Relaxed crystal structures

Na5Al3F14 (P4/mnc), relaxed in r2SCAN:
{"group": "P4/mnc", "cell": {"a": 6.952, "c": 10.378}, "sites": [["Na", "2a", 0, 0, 0], ["Na", "8g", 0.2199, 0.7199, 0.25], ["Al", "2b", 0, 0, 0.5], ["Al", "4c", 0, 0.5, 0], ["F", "4e", 0, 0, 0.3273], ["F", "8h", 0.2522, 0.5736, 0], ["F", "16i", 0.0413, 0.3197, 0.1207]]}

Pb5Al3F19 (I4cm), relaxed in r2SCAN:
{"group": "I4cm", "cell": {"a": 14.113, "c": 7.445}, "sites": [["Pb", "16d", 0.0747, 0.2234, 0], ["Pb", "4b", 0.5, 0, 0.3835], ["Al", "4a", 0, 0, 0.3291], ["Al", "8c", 0.1609, 0.6609, 0.0378], ["F", "4a", 0, 0, 0.0833], ["F", "16d", 0.0528, 0.1148, 0.3372], ["F", "8c", 0.0782, 0.5782, 0.1334], ["F", "8c", 0.2443, 0.7443, 0.9546], ["F", "16d", 0.2513, 0.6132, 0.1887], ["F", "16d", 0.1931, 0.567, 0.879], ["F", "8c", 0.1165, 0.6165, 0.5086]]}

Li3AlF6 (R3), relaxed in BEEF-vdW:
{"group": "R3", "cell": {"a": 5.008, "c": 13.711}, "sites": [["Al", "3a", 0, 0, 0], ["Li", "3a", 0, 0, 0.305], ["Li", "3a", 0, 0, 0.5175], ["Li", "3a", 0, 0, 0.7923], ["F", "9b", 0.0228, 0.3183, 0.0714], ["F", "9b", 0.2966, 0.2882, 0.9167]]}

AlSnF5 (P4), relaxed in r2SCAN:
{"group": "P4", "cell": {"a": 5.168, "c": 3.682}, "sites": [["Al", "1a", 0, 0, 0], ["Sn", "1b", 0.5, 0.5, 0.2979], ["F", "1a", 0, 0, 0.5009], ["F", "4d", 0.2841, 0.2012, -0.0013]]}

AlSnF5 (P21), relaxed in r2SCAN:
{"group": "P2_1", "cell": {"a": 5.168, "b": 7.242, "c": 5.026, "beta": 90.04}, "sites": [["Al", "2a", -0.0002, 0, -0.006], ["Sn", "2a", 0.5058, 0.8459, 0.4539], ["F", "2a", 0.0143, 0.7494, 0.0826], ["F", "2a", 0.2031, 0.5371, 0.7195], ["F", "2a", 0.1987, 0.9593, 0.7085], ["F", "2a", 0.2824, 0.0382, 0.1949], ["F", "2a", 0.286, 0.4585, 0.2005]]}

CaAlF5 (P21/m), relaxed in r2SCAN:
{"group": "P2_1/m", "cell": {"a": 5.414, "b": 6.995, "c": 5.212, "beta": 108.59}, "sites": [["Al", "2a", 0, 0, 0], ["Ca", "2e", 0.3659, 0.25, 0.5637], ["F", "2e", 0.0158, 0.25, 0.1182], ["F", "4f", 0.1938, 0.0541, 0.7948], ["F", "4f", 0.291, 0.5386, 0.2848]]}

PbAlF5 (P21/m), relaxed in r2SCAN:
{"group": "P2_1/m", "cell": {"a": 4.94, "b": 7.138, "c": 5.135, "beta": 90.21}, "sites": [["Pb", "2e", 0.4703, 0.25, 0.4917], ["Al", "2a", 0, 0, 0], ["F", "2e", 0.1119, 0.25, 0.9791], ["F", "4f", 0.1931, 0.5511, 0.7152], ["F", "4f", 0.2875, 0.5486, 0.2018]]}

PbAlF5 (P4), relaxed in r2SCAN:
{"group": "P4", "cell": {"a": 5.187, "c": 3.634}, "sites": [["Al", "1a", 0, 0, 0], ["Pb", "1b", 0.5, 0.5, 0.4001], ["F", "1a", 0, 0, 0.5006], ["F", "4d", 0.2789, 0.2065, -0.0009]]}

AlGeF5 (P21), relaxed in r2SCAN:
{"group": "P2_1", "cell": {"a": 5.015, "b": 7.175, "c": 4.895, "beta": 90.08}, "sites": [["Al", "2a", 0.0004, 0, -0.0052], ["Ge", "2a", 0.5062, 0.8693, 0.4604], ["F", "2a", 0.0126, 0.7498, 0.0781], ["F", "2a", 0.2103, 0.5359, 0.7108], ["F", "2a", 0.2065, 0.9624, 0.7003], ["F", "2a", 0.2912, 0.0373, 0.2034], ["F", "2a", 0.2946, 0.4627, 0.209]]}
